Relaxed structures: Pb(111) on TiO2-ended SrTiO3(001) (cubic perovskite structure)

The metal film is strained to fit the substrate, and the learned potential PET-MAD placed it. DFT then relaxed the substrate's upper half and the film's two nearest planes, with the rest of the film rigid.

The strained film alone (48 Pb atoms), relaxed in r2SCAN+rVV10:
48
Lattice="3.8971 7.7941 0 -11.6912 7.7941 0 0 0 32.7129" pbc="T T F"
Pb -2.468 2.733 18.247
Pb 0.778 4.011 18.24
Pb -8.295 6.613 18.238
Pb 1.071 7.27 18.25
Pb -5.042 7.914 18.197
Pb -11.255 8.562 18.223
Pb -8.001 9.847 18.23
Pb -4.749 11.16 18.235
Pb -5.401 4.661 18.251
Pb -2.171 5.974 18.269
Pb -1.813 9.214 18.264
Pb -7.644 13.1 18.254
Pb -1.203 4.218 21.009
Pb 2.05 5.511 21.005
Pb -4.126 6.173 21.006
Pb -0.866 7.468 21.015
Pb -7.034 8.117 21
Pb 2.376 8.76 20.998
Pb -3.806 9.417 20.979
Pb -9.969 10.061 20.985
Pb -0.546 10.717 21.022
Pb -6.724 11.359 20.998
Pb -3.475 12.665 21.011
Pb -6.395 14.605 20.982
Pb -0.207 2.543 24.058
Pb -3.13 4.492 24.058
Pb 0.118 5.791 24.058
Pb -6.052 6.44 24.058
Pb 3.365 7.09 24.058
Pb -2.805 7.739 24.058
Pb -8.975 8.389 24.058
Pb 0.443 9.038 24.058
Pb -5.728 9.688 24.058
Pb -2.48 10.987 24.058
Pb -8.65 11.636 24.058
Pb -5.403 12.935 24.058
Pb -2.264 2.76 26.918
Pb 0.984 4.059 26.918
Pb -5.186 4.708 26.918
Pb -1.939 6.007 26.918
Pb -8.109 6.657 26.918
Pb 1.309 7.306 26.918
Pb -4.862 7.956 26.918
Pb -11.032 8.605 26.918
Pb -1.614 9.255 26.918
Pb -7.784 9.904 26.918
Pb -4.537 11.204 26.918
Pb -7.46 13.152 26.918

The substrate's slab alone (72 O, 24 Sr and 24 Ti atoms), relaxed in r2SCAN+rVV10:
120
Lattice="3.8971 7.7941 0 -11.6912 7.7941 0 0 0 32.7129" pbc="T T F"
O -1.949 1.948 5.5
O -5.846 5.846 5.5
O -1.949 5.846 5.5
O 1.948 5.846 5.5
O -9.743 9.743 5.5
O -5.846 9.743 5.5
O -1.949 9.743 5.5
O -5.846 13.64 5.5
Sr 0.001 0.001 5.688
Sr -3.896 3.898 5.688
Sr 0.001 3.898 5.688
Sr -7.793 7.795 5.688
Sr -3.896 7.795 5.688
Sr 0.001 7.795 5.688
Sr -7.793 11.692 5.688
Sr -3.896 11.692 5.688
Ti -1.947 1.949 7.401
O 0 1.949 7.447
O -5.844 3.897 7.447
O -1.947 3.897 7.447
O 1.95 3.897 7.447
O -7.794 5.846 7.447
Ti -5.844 5.846 7.401
O -3.897 5.846 7.447
Ti -1.947 5.846 7.401
O 0 5.846 7.447
Ti 1.95 5.846 7.401
O -9.741 7.794 7.447
O -5.844 7.794 7.447
O -1.947 7.794 7.447
O 1.95 7.794 7.447
Ti -9.741 9.743 7.401
O -7.794 9.743 7.447
Ti -5.844 9.743 7.401
O -3.897 9.743 7.447
Ti -1.947 9.743 7.401
O 0 9.743 7.447
O -5.844 11.691 7.447
O -7.794 13.64 7.447
Ti -5.844 13.64 7.401
Sr 0 0 9.417
O -1.949 1.948 9.417
Sr -3.897 3.897 9.417
Sr 0 3.897 9.417
O -5.846 5.846 9.417
O -1.949 5.846 9.417
O 1.949 5.846 9.417
Sr -7.794 7.794 9.417
Sr -3.897 7.794 9.417
Sr 0 7.794 9.417
O -9.743 9.743 9.417
O -5.846 9.743 9.417
O -1.949 9.743 9.417
Sr -7.794 11.691 9.417
Sr -3.897 11.691 9.417
O -5.846 13.64 9.417
Ti -1.934 1.936 11.334
Ti -5.831 5.833 11.334
Ti -1.934 5.833 11.334
Ti 1.963 5.833 11.334
Ti -9.728 9.73 11.334
Ti -5.831 9.73 11.334
Ti -1.934 9.73 11.334
Ti -5.831 13.627 11.334
O -0.007 1.956 11.353
O -5.855 3.903 11.353
O -1.958 3.903 11.353
O 1.939 3.903 11.353
O -7.801 5.853 11.353
O -3.904 5.853 11.353
O -0.007 5.853 11.353
O -9.752 7.8 11.353
O -5.855 7.8 11.353
O -1.958 7.8 11.353
O 1.939 7.8 11.353
O -7.801 9.75 11.353
O -3.904 9.75 11.353
O -0.007 9.75 11.353
O -5.855 11.697 11.353
O -7.801 13.647 11.353
O -1.961 1.96 13.315
O -5.858 5.858 13.315
O -1.961 5.857 13.315
O 1.936 5.857 13.315
O -9.755 9.755 13.315
O -5.858 9.755 13.315
O -1.961 9.755 13.315
O -5.858 13.652 13.315
Sr -3.879 3.88 13.422
Sr 0.018 3.88 13.422
Sr -7.776 7.777 13.422
Sr -3.879 7.777 13.422
Sr 0.018 7.777 13.422
Sr -7.776 11.674 13.422
Sr -3.879 11.674 13.422
Sr -7.776 15.571 13.422
Ti -1.9 1.9 15.153
O -0.041 1.986 15.243
O -5.883 3.938 15.243
O -1.986 3.938 15.243
O 1.911 3.938 15.243
Ti -5.797 5.797 15.153
Ti -1.9 5.797 15.153
Ti 1.997 5.797 15.153
O -7.836 5.883 15.243
O -3.939 5.883 15.243
O -0.041 5.883 15.243
O -9.78 7.835 15.243
O -5.883 7.835 15.243
O -1.986 7.835 15.243
O 1.911 7.835 15.243
Ti -9.694 9.694 15.153
Ti -5.797 9.694 15.153
Ti -1.9 9.694 15.153
O -7.836 9.78 15.243
O -3.939 9.78 15.243
O -0.041 9.78 15.243
O -5.883 11.732 15.243
Ti -5.797 13.591 15.153
O -7.836 13.677 15.243

The strained film alone (48 Pb atoms), relaxed in r2SCAN+rVV10:
48
Lattice="3.8971 7.7941 0 -11.6912 7.7941 0 0 0 32.7129" pbc="T T F"
Pb -0.216 0.781 17.443
Pb -3.139 2.729 17.443
Pb 0.108 4.028 17.443
Pb -6.062 4.678 17.443
Pb -2.814 5.977 17.443
Pb -8.985 6.627 17.443
Pb 0.433 7.276 17.443
Pb -5.737 7.925 17.443
Pb -2.49 9.225 17.443
Pb -8.66 9.874 17.443
Pb -5.413 11.173 17.443
Pb -8.335 13.122 17.443
Pb 1.111 2.276 20.193
Pb -1.812 4.224 20.193
Pb 1.436 5.523 20.193
Pb -4.734 6.173 20.193
Pb -1.487 7.472 20.193
Pb -7.657 8.121 20.193
Pb 1.761 8.771 20.193
Pb -4.41 9.42 20.193
Pb -1.162 10.719 20.193
Pb -7.332 11.369 20.193
Pb -4.085 12.668 20.193
Pb -7.008 14.617 20.193
Pb -0.693 2.504 23.247
Pb -3.616 4.453 23.247
Pb -0.368 5.752 23.247
Pb -6.539 6.401 23.247
Pb 2.879 7.051 23.247
Pb -3.291 7.7 23.247
Pb -9.462 8.35 23.247
Pb -0.044 8.999 23.247
Pb -6.214 9.649 23.247
Pb -2.967 10.948 23.247
Pb -9.137 11.597 23.247
Pb -5.889 12.896 23.247
Pb 0.173 0.772 26.108
Pb -2.75 2.721 26.108
Pb 0.498 4.02 26.108
Pb -5.673 4.669 26.108
Pb -2.425 5.968 26.108
Pb -8.596 6.618 26.108
Pb 0.822 7.267 26.108
Pb -5.348 7.917 26.108
Pb -2.1 9.216 26.108
Pb -8.271 9.865 26.108
Pb -5.023 11.164 26.108
Pb -7.946 13.113 26.108
